Relaxed point defects in Ca2Ru2O7 (Fd-3m)

Each is one defect in a periodic cell, named by the atoms that it adds and removes. Nearby atoms may have rearranged, and its site needn't be the most stable one. Unless it was free, the lattice is the bulk crystal's, which may come from another functional.

One O vacancy (Ca16O55Ru16), relaxed in r2SCAN:
87
Lattice="10.1936 0 0 0 -10.1936 0 0 0 -10.202" pbc="T T T"
Ru 7.654 -7.645 -10.196
Ru 0.012 -5.113 -10.197
Ru 2.536 -2.532 -10.197
Ru 5.088 0 -10.196
O 8.925 -6.379 -9.471
O 3.817 -1.266 -9.471
O 4.228 -8.919 -8.927
O 8.513 -8.919 -8.927
O 6.371 -6.998 -8.927
O 1.274 -5.945 -8.927
O 3.259 -3.823 -8.927
O 6.371 -3.823 -8.927
O 9.482 -3.823 -8.927
O 1.274 -1.7 -8.927
O 6.371 -0.648 -8.927
O 3.817 -6.379 -8.383
O 8.925 -1.266 -8.382
Ru 5.088 -7.645 -7.657
Ru 2.536 -5.113 -7.657
Ru 0.012 -2.533 -7.657
Ru 7.654 0 -7.657
Ca 7.652 -5.046 -7.642
Ca 5.09 -2.599 -7.642
Ca 10.079 -7.543 -7.542
Ca 2.663 -0.102 -7.542
O 6.371 -8.919 -6.983
O 1.274 -3.823 -6.993
O 8.928 -9.428 -6.383
O 3.813 -8.411 -6.384
O 1.825 -6.38 -6.382
O 5.767 -6.377 -6.387
O 3.817 -4.368 -6.379
O 8.924 -3.277 -6.379
O 0.723 -1.265 -6.382
O 6.974 -1.268 -6.386
O 8.889 -6.345 -6.347
O 3.852 -1.301 -6.347
O 1.274 -8.919 -5.948
O 6.371 -3.822 -5.805
Ca 5.096 -10.182 -5.075
Ca 7.646 -7.657 -5.075
Ru 2.539 -7.645 -5.113
Ru 5.101 -5.105 -5.104
Ca 10.157 -5.045 -5.085
Ca 2.584 -2.601 -5.085
Ru 7.64 -2.54 -5.104
Ru 0.009 0 -5.113
O 3.813 -6.374 -4.421
O 8.929 -1.271 -4.421
O 3.277 -8.919 -3.826
O 6.371 -8.919 -3.826
O 9.465 -8.919 -3.826
O 1.274 -7.019 -3.826
O 6.371 -5.797 -3.826
O 1.274 -3.823 -3.826
O 4.355 -3.823 -3.826
O 8.387 -3.823 -3.826
O 6.371 -1.848 -3.826
O 1.274 -0.626 -3.826
O 8.929 -6.374 -3.23
O 3.813 -1.271 -3.23
Ca 7.646 -10.182 -2.577
Ca 5.096 -7.657 -2.577
Ca 2.584 -5.044 -2.566
Ca 10.157 -2.6 -2.567
Ru 0.009 -7.645 -2.539
Ru 7.64 -5.105 -2.548
Ru 5.101 -2.54 -2.547
Ru 2.539 0 -2.539
O 6.371 -3.823 -1.847
O 1.274 -8.919 -1.704
O 3.813 -9.428 -1.268
O 8.928 -8.411 -1.268
O 0.723 -6.38 -1.269
O 6.974 -6.377 -1.265
O 3.852 -6.345 -1.304
O 8.924 -4.368 -1.273
O 3.817 -3.277 -1.273
O 1.825 -1.265 -1.269
O 5.767 -1.268 -1.265
O 8.889 -1.301 -1.304
O 6.371 -8.919 -0.668
O 1.274 -3.823 -0.659
Ca 2.663 -7.543 -0.109
Ca 10.079 -0.102 -0.11
Ca 5.09 -5.046 -0.009
Ca 7.652 -2.599 -0.009
